Relaxed structures from a DFT study of acetylacetone (enol) adsorbed on fluorinated anatase TiO2(101), with 5.2 terminal F and 5.2 bridging F per nm²

They can include metastable forms and reference structures, such as a clean host or a free molecule. Learned potentials proposed many of the starting structures, and made any amorphous part.

A slab (C5F24H8O86Ti48), relaxed in r2SCAN+rVV10 with the first 42 atoms held:
171
Lattice="11.3252 0 0 0 10.2475 0 0 0 36" pbc="T T F"
F 3.767 3.546 5.002
F 7.538 3.544 5.002
F 11.314 3.545 5
F 1.879 8.669 5.002
F 5.65 8.667 5.001
F 9.429 8.669 5.001
F 3.764 1.224 6.089
F 7.542 1.224 6.09
F 11.317 1.224 6.089
F 1.877 6.347 6.089
F 5.652 6.347 6.089
F 9.429 6.348 6.089
Ti 3.766 3.128 6.697
Ti 7.542 3.128 6.697
Ti 11.317 3.127 6.695
Ti 1.878 8.25 6.697
Ti 5.652 8.25 6.696
Ti 9.428 8.251 6.696
O 1.878 3.411 6.979
O 5.653 3.412 6.982
O 9.428 3.411 6.98
O 3.765 8.535 6.982
O 7.541 8.535 6.98
O 11.316 8.536 6.98
O 3.765 4.921 7.495
O 7.541 4.921 7.494
O 11.316 4.92 7.494
O 1.878 10.044 7.495
O 5.653 10.044 7.493
O 9.428 10.045 7.494
Ti 3.766 0.142 7.724
Ti 7.541 0.141 7.724
Ti 11.317 0.142 7.724
Ti 1.879 5.265 7.725
Ti 5.654 5.265 7.725
Ti 9.43 5.266 7.725
O 3.767 1.957 8.402
O 7.542 1.957 8.403
O 11.316 1.958 8.403
O 1.879 7.081 8.402
O 5.655 7.081 8.403
O 9.43 7.081 8.403
O 1.879 4.922 9.567
O 5.654 4.922 9.568
O 9.429 4.923 9.57
O 7.542 10.049 9.569
O 11.314 10.05 9.569
O 3.765 10.052 9.562
Ti 3.768 1.683 10.266
Ti 7.541 1.679 10.265
Ti 11.317 1.674 10.264
Ti 1.879 6.798 10.266
Ti 5.652 6.797 10.266
Ti 9.429 6.798 10.266
O 1.877 2.023 10.464
O 5.657 2.024 10.465
O 9.43 2.019 10.47
O 3.765 7.14 10.469
O 7.542 7.141 10.469
O 11.315 7.141 10.47
O 3.767 3.511 11.035
O 7.544 3.509 11.03
O 11.315 3.508 11.029
O 1.874 8.632 11.021
O 5.656 8.632 11.018
O 9.428 8.632 11.019
Ti 1.877 3.855 11.223
Ti 5.657 3.858 11.228
Ti 9.431 3.855 11.224
Ti 3.766 8.985 11.211
Ti 7.541 8.977 11.211
Ti 11.315 8.976 11.223
O 3.77 0.603 11.893
O 7.545 0.586 11.91
O 11.318 0.586 11.912
O 1.866 5.707 11.905
O 5.661 5.708 11.906
O 9.429 5.711 11.914
O 9.43 3.55 13.104
O 1.869 3.55 13.099
O 5.667 3.554 13.104
O 3.765 8.702 13.066
O 7.552 8.671 13.093
O 11.298 8.674 13.1
Ti 3.772 0.296 13.767
Ti 7.542 0.291 13.776
Ti 11.32 0.28 13.777
Ti 1.88 5.401 13.776
Ti 5.645 5.401 13.782
Ti 9.43 5.402 13.781
O 3.763 5.748 13.946
O 1.877 0.64 13.971
O 5.662 0.643 13.977
O 9.433 0.636 13.984
O 7.543 5.746 13.984
O 11.312 5.744 13.989
O 3.769 2.131 14.529
O 1.866 7.247 14.492
O 5.66 7.249 14.498
O 7.546 2.116 14.562
O 11.319 2.116 14.555
O 9.428 7.232 14.571
Ti 3.761 7.584 14.716
Ti 7.533 7.577 14.716
Ti 1.883 2.458 14.753
Ti 5.655 2.466 14.768
Ti 9.435 2.459 14.754
Ti 11.322 7.569 14.753
O 1.896 4.347 15.445
O 9.431 4.343 15.442
O 7.56 9.448 15.421
O 0.002 9.451 15.439
O 3.768 9.495 15.4
O 5.625 4.359 15.452
O 3.746 7.322 16.511
O 1.897 2.176 16.616
O 5.632 2.189 16.618
O 9.445 2.196 16.626
O 0.042 7.284 16.633
O 7.477 7.283 16.621
Ti 3.773 9.036 17.204
Ti 1.924 4.024 17.277
Ti 5.576 4.062 17.297
Ti 9.437 4.057 17.276
Ti 0.011 9.136 17.266
Ti 7.533 9.176 17.255
O 0.005 4.409 17.504
O 7.531 4.418 17.48
O 1.906 9.455 17.517
O 5.648 9.496 17.46
O 9.44 9.461 17.512
O 3.752 4.296 17.573
O 0.004 0.722 18.024
O 7.552 0.735 17.998
O 3.771 0.755 18.062
O 9.422 5.896 18.055
O 1.947 5.812 18.203
O 5.578 5.807 18.227
Ti 7.548 6.164 18.223
Ti 1.918 1.011 18.307
Ti 5.628 1.026 18.285
Ti 9.447 1.023 18.284
Ti 0.057 6.143 18.346
F 3.901 7.968 18.845
F 1.804 2.898 18.917
F 5.745 2.913 18.91
F 9.423 2.949 18.904
F 0.026 8.056 18.937
F 7.504 8.095 18.901
Ti 3.756 5.951 19.008
F 1.879 0.559 20.021
F 5.691 0.561 19.995
F 9.422 0.627 20.002
F 11.204 5.726 20.047
F 7.534 5.864 20.044
F 3.865 4.591 20.11
O 2.583 6.717 20.505
H 6.168 6.419 20.555
O 5.228 6.726 20.673
H 6.951 8.757 21.138
C 2.654 7.641 21.357
H 1.07 9.016 21.386
C 5.107 7.788 21.47
H 0.593 7.363 21.807
C 3.865 8.252 21.781
C 1.365 8.117 21.938
C 6.369 8.37 21.979
H 3.797 9.105 22.44
H 6.972 7.599 22.465
H 6.173 9.181 22.674
H 1.478 8.396 22.985

A slab (C5F24H8O86Ti48), relaxed in r2SCAN+rVV10 with the first 42 atoms held:
171
Lattice="11.3252 0 0 0 10.2475 0 0 0 36" pbc="T T F"
F 3.767 3.546 5.002
F 7.538 3.544 5.002
F 11.314 3.545 5
F 1.879 8.669 5.002
F 5.65 8.667 5.001
F 9.429 8.669 5.001
F 3.764 1.224 6.089
F 7.542 1.224 6.09
F 11.317 1.224 6.089
F 1.877 6.347 6.089
F 5.652 6.347 6.089
F 9.429 6.348 6.089
Ti 3.766 3.128 6.697
Ti 7.542 3.128 6.697
Ti 11.317 3.127 6.695
Ti 1.878 8.25 6.697
Ti 5.652 8.25 6.696
Ti 9.428 8.251 6.696
O 1.878 3.411 6.979
O 5.653 3.412 6.982
O 9.428 3.411 6.98
O 3.765 8.535 6.982
O 7.541 8.535 6.98
O 11.316 8.536 6.98
O 3.765 4.921 7.495
O 7.541 4.921 7.494
O 11.316 4.92 7.494
O 1.878 10.044 7.495
O 5.653 10.044 7.493
O 9.428 10.045 7.494
Ti 3.766 0.142 7.724
Ti 7.541 0.141 7.724
Ti 11.317 0.142 7.724
Ti 1.879 5.265 7.725
Ti 5.654 5.265 7.725
Ti 9.43 5.266 7.725
O 3.767 1.957 8.402
O 7.542 1.957 8.403
O 11.316 1.958 8.403
O 1.879 7.081 8.402
O 5.655 7.081 8.403
O 9.43 7.081 8.403
O 1.879 4.926 9.568
O 5.655 4.927 9.565
O 9.432 4.925 9.569
O 3.765 10.048 9.568
O 7.539 10.046 9.567
O 11.315 10.048 9.569
Ti 3.768 1.675 10.265
Ti 7.543 1.675 10.265
Ti 11.318 1.675 10.265
Ti 1.878 6.8 10.265
Ti 5.651 6.802 10.262
Ti 9.427 6.8 10.265
O 1.88 2.017 10.469
O 5.656 2.017 10.47
O 9.431 2.018 10.471
O 3.763 7.146 10.466
O 7.54 7.145 10.465
O 11.315 7.144 10.469
O 3.766 3.509 11.019
O 7.546 3.508 11.023
O 11.319 3.509 11.022
O 1.876 8.633 11.029
O 5.651 8.633 11.031
O 9.428 8.632 11.027
Ti 1.881 3.853 11.221
Ti 5.656 3.852 11.223
Ti 9.431 3.854 11.221
Ti 3.763 8.982 11.226
Ti 7.539 8.978 11.22
Ti 11.315 8.979 11.223
O 3.768 0.589 11.908
O 7.55 0.583 11.904
O 11.321 0.588 11.91
O 1.873 5.711 11.908
O 5.647 5.721 11.899
O 9.421 5.713 11.91
O 1.882 3.551 13.094
O 5.657 3.568 13.081
O 9.447 3.556 13.097
O 3.755 8.681 13.101
O 7.543 8.673 13.097
O 11.311 8.677 13.101
Ti 3.774 0.288 13.78
Ti 7.546 0.281 13.773
Ti 11.322 0.285 13.778
Ti 1.873 5.413 13.775
Ti 5.644 5.417 13.761
Ti 9.423 5.41 13.775
O 1.882 0.635 13.979
O 5.66 0.625 13.969
O 9.437 0.625 13.982
O 3.756 5.764 13.979
O 7.536 5.764 13.975
O 11.307 5.765 13.977
O 3.77 2.123 14.536
O 7.555 2.124 14.493
O 5.647 7.252 14.533
O 11.318 2.115 14.558
O 1.872 7.243 14.554
O 9.422 7.243 14.557
Ti 1.886 2.458 14.745
Ti 9.429 2.451 14.743
Ti 7.532 7.585 14.75
Ti 5.668 2.447 14.753
Ti 3.76 7.591 14.758
Ti 11.308 7.587 14.753
O 1.838 4.34 15.421
O 9.406 4.335 15.434
O 5.64 4.359 15.411
O 0.008 9.473 15.438
O 3.78 9.481 15.441
O 7.549 9.473 15.438
O 1.908 2.189 16.621
O 5.727 2.196 16.569
O 9.385 2.167 16.615
O 3.777 7.327 16.616
O 7.512 7.312 16.62
O 11.306 7.325 16.622
Ti 5.627 3.968 17.209
Ti 1.866 4.043 17.255
Ti 9.399 4.034 17.263
Ti 0.017 9.183 17.271
Ti 3.832 9.189 17.28
Ti 7.512 9.155 17.267
O 3.742 4.419 17.42
O 7.499 4.326 17.549
O 11.296 4.359 17.512
O 1.906 9.534 17.506
O 5.678 9.478 17.519
O 9.433 9.525 17.498
O 0.007 0.773 18.047
O 1.851 5.877 18.041
O 9.398 5.864 17.999
O 3.828 0.751 18.135
O 5.641 5.874 18.059
O 7.507 0.717 18.181
Ti 1.965 1.046 18.317
Ti 9.477 1.027 18.297
Ti 7.495 6.146 18.318
Ti 3.759 6.164 18.292
Ti 11.291 6.161 18.296
Ti 5.743 0.947 18.775
F 5.3 2.883 18.839
F 9.427 2.943 18.901
F 1.931 2.97 18.911
F 7.579 8.044 18.918
F 3.727 8.052 18.908
F 11.324 8.082 18.905
F 1.878 0.667 20.037
F 9.461 0.653 20.031
F 3.752 5.681 19.994
F 7.559 5.717 20.033
F 11.242 5.773 20.012
F 5.381 9.996 20.017
O 6.662 1.818 20.491
H 4.12 1.493 21.004
H 8.413 2.225 21.002
H 4.084 3.268 21.013
C 6.015 2.467 21.383
C 4.524 2.383 21.481
O 8.885 2.879 21.562
C 6.676 3.327 22.281
C 8.035 3.556 22.287
H 9.098 5.356 22.43
H 4.22 2.386 22.528
H 6.064 3.9 22.962
C 8.676 4.609 23.108
H 9.506 4.186 23.676
H 7.966 5.089 23.775

A slab (C5F24H8O86Ti48), relaxed in r2SCAN+rVV10 with the first 42 atoms held:
171
Lattice="11.3252 0 0 0 10.2475 0 0 0 36" pbc="T T F"
F 3.767 3.546 5.002
F 7.538 3.544 5.002
F 11.314 3.545 5
F 1.879 8.669 5.002
F 5.65 8.667 5.001
F 9.429 8.669 5.001
F 3.764 1.224 6.089
F 7.542 1.224 6.09
F 11.317 1.224 6.089
F 1.877 6.347 6.089
F 5.652 6.347 6.089
F 9.429 6.348 6.089
Ti 3.766 3.128 6.697
Ti 7.542 3.128 6.697
Ti 11.317 3.127 6.695
Ti 1.878 8.25 6.697
Ti 5.652 8.25 6.696
Ti 9.428 8.251 6.696
O 1.878 3.411 6.979
O 5.653 3.412 6.982
O 9.428 3.411 6.98
O 3.765 8.535 6.982
O 7.541 8.535 6.98
O 11.316 8.536 6.98
O 3.765 4.921 7.495
O 7.541 4.921 7.494
O 11.316 4.92 7.494
O 1.878 10.044 7.495
O 5.653 10.044 7.493
O 9.428 10.045 7.494
Ti 3.766 0.142 7.724
Ti 7.541 0.141 7.724
Ti 11.317 0.142 7.724
Ti 1.879 5.265 7.725
Ti 5.654 5.265 7.725
Ti 9.43 5.266 7.725
O 3.767 1.957 8.402
O 7.542 1.957 8.403
O 11.316 1.958 8.403
O 1.879 7.081 8.402
O 5.655 7.081 8.403
O 9.43 7.081 8.403
O 1.878 4.924 9.568
O 5.653 4.925 9.568
O 9.429 4.924 9.568
O 3.766 10.049 9.568
O 7.54 10.048 9.567
O 11.316 10.049 9.568
Ti 3.766 1.675 10.264
Ti 7.541 1.676 10.264
Ti 11.316 1.676 10.264
Ti 1.878 6.8 10.265
Ti 5.653 6.8 10.265
Ti 9.428 6.8 10.265
O 1.879 2.019 10.467
O 5.653 2.019 10.468
O 9.429 2.019 10.469
O 3.765 7.143 10.468
O 7.541 7.143 10.468
O 11.316 7.143 10.469
O 3.766 3.508 11.026
O 7.541 3.508 11.025
O 11.316 3.508 11.026
O 1.878 8.632 11.026
O 5.653 8.632 11.025
O 9.428 8.632 11.025
Ti 1.878 3.854 11.221
Ti 5.653 3.855 11.222
Ti 9.429 3.854 11.222
Ti 3.765 8.978 11.223
Ti 7.541 8.979 11.22
Ti 11.316 8.979 11.222
O 3.764 0.589 11.908
O 7.541 0.588 11.906
O 11.318 0.59 11.908
O 1.878 5.71 11.907
O 5.652 5.712 11.907
O 9.428 5.712 11.907
O 1.878 3.553 13.097
O 5.654 3.555 13.096
O 9.428 3.554 13.095
O 3.766 8.68 13.096
O 7.539 8.678 13.094
O 11.314 8.68 13.095
Ti 3.766 0.284 13.774
Ti 7.54 0.288 13.774
Ti 11.316 0.285 13.774
Ti 1.878 5.409 13.775
Ti 5.652 5.411 13.775
Ti 9.427 5.41 13.775
O 1.878 0.635 13.98
O 5.652 0.635 13.976
O 9.429 0.635 13.976
O 3.765 5.756 13.978
O 7.539 5.76 13.976
O 11.315 5.755 13.978
O 3.765 2.121 14.542
O 7.54 2.12 14.541
O 11.317 2.121 14.543
O 1.877 7.246 14.526
O 5.651 7.244 14.544
O 9.428 7.244 14.541
Ti 1.879 2.461 14.749
Ti 5.652 2.461 14.748
Ti 9.429 2.459 14.749
Ti 7.54 7.585 14.745
Ti 3.763 7.579 14.755
Ti 11.316 7.579 14.75
O 1.878 4.348 15.434
O 5.651 4.346 15.429
O 9.423 4.345 15.429
O 3.764 9.469 15.433
O 7.542 9.473 15.426
O 11.318 9.468 15.432
O 1.881 2.192 16.616
O 5.651 2.192 16.611
O 9.43 2.19 16.612
O 0.01 7.307 16.606
O 3.741 7.31 16.612
O 7.541 7.32 16.608
Ti 1.878 4.033 17.266
Ti 5.646 4.047 17.263
Ti 9.425 4.042 17.262
Ti 3.766 9.147 17.26
Ti 11.316 9.149 17.26
Ti 7.542 9.16 17.258
O 3.759 4.375 17.515
O 7.537 4.366 17.514
O 11.316 4.373 17.507
O 1.879 9.471 17.537
O 5.656 9.501 17.496
O 9.427 9.499 17.502
O 11.321 0.75 18.033
O 3.763 0.75 18.029
O 7.542 0.759 18.037
O 5.651 5.886 18.014
O 9.422 5.882 18.014
O 1.877 5.873 18.084
Ti 1.879 1.032 18.323
Ti 5.652 1.042 18.306
Ti 9.431 1.039 18.316
Ti 7.535 6.163 18.319
Ti 11.311 6.154 18.344
Ti 3.755 6.158 18.366
F 1.871 2.939 18.911
F 5.644 2.946 18.905
F 9.433 2.945 18.906
F 3.846 8.055 18.912
F 7.532 8.069 18.906
F 11.245 8.051 18.896
F 1.896 0.638 20.029
F 5.644 0.625 20.012
F 9.438 0.629 20.021
F 3.86 5.67 20.036
F 7.529 5.745 20.016
F 11.232 5.689 20.024
O 1.775 7.675 20.991
H 0.262 7.79 21.239
H 3.977 9.527 21.33
H 4.222 7.811 21.673
O 10.772 8.203 21.697
C 2.205 8.483 21.851
C 3.681 8.703 21.985
H 9.636 0.142 22.634
C 11.276 9.064 22.553
C 1.311 9.221 22.685
H 3.956 8.979 23.002
C 10.266 9.827 23.327
H 1.699 9.932 23.399
H 9.614 9.136 23.865
H 10.735 0.264 24.03
